Relaxed structures: Im-3m Cr(100) on Fm-3m LaSe(100)

2 cells of Cr(100) on 1 of LaSe(100), with [01-1] along [011]; the film is strained by +3.1% and +3.1% in the plane and −3.4% along its normal. The learned potential PET-MAD placed the film on the substrate, for up to three pairs of terminations. DFT then relaxed up to 6 Å on each side of the interface, with the rest of the substrate held and the rest of the film rigid, and the same atoms of each slab alone.

The interface (Cr16La4Se4), relaxed in r2SCAN+rVV10:
24
Lattice="4.3016 0 0 0 4.3016 0 0 0 34.56" pbc="T T F"
Se 4.301 0.008 6.563
La 2.149 2.159 6.856
La 4.301 0.003 9.713
Se 2.15 2.154 9.758
Se 0 0.001 12.71
La 2.151 2.152 12.82
La 0.001 0.001 15.684
Se 2.154 2.151 15.968
Cr 2.149 0.004 18.277
Cr 4.297 2.154 18.277
Cr 4.298 0.003 19.701
Cr 2.149 2.154 19.749
Cr 2.148 0.003 21.223
Cr 4.299 2.154 21.223
Cr 4.299 0.003 22.684
Cr 2.148 2.154 22.699
Cr 2.148 0.003 24.181
Cr 4.299 2.154 24.181
Cr 4.299 0.003 25.606
Cr 2.148 2.154 25.606
Cr 2.148 0.003 27.032
Cr 4.299 2.154 27.032
Cr 4.299 0.003 28.457
Cr 2.148 2.154 28.457

The strained slab of Im-3m Cr(100) alone (Cr16), relaxed in r2SCAN+rVV10:
16
Lattice="4.3016 0 0 0 4.3016 0 0 0 23.04" pbc="T T F"
Cr 0 2.15 6.356
Cr 2.151 4.301 6.356
Cr 2.151 2.15 7.797
Cr 0 4.301 7.797
Cr 0 2.15 9.286
Cr 2.151 4.301 9.286
Cr 2.151 2.15 10.75
Cr 0 4.301 10.75
Cr 0 2.15 12.233
Cr 2.151 4.301 12.233
Cr 2.151 2.15 13.658
Cr 0 4.301 13.658
Cr 0 2.15 15.083
Cr 2.151 4.301 15.083
Cr 2.151 2.15 16.509
Cr 0 4.301 16.509
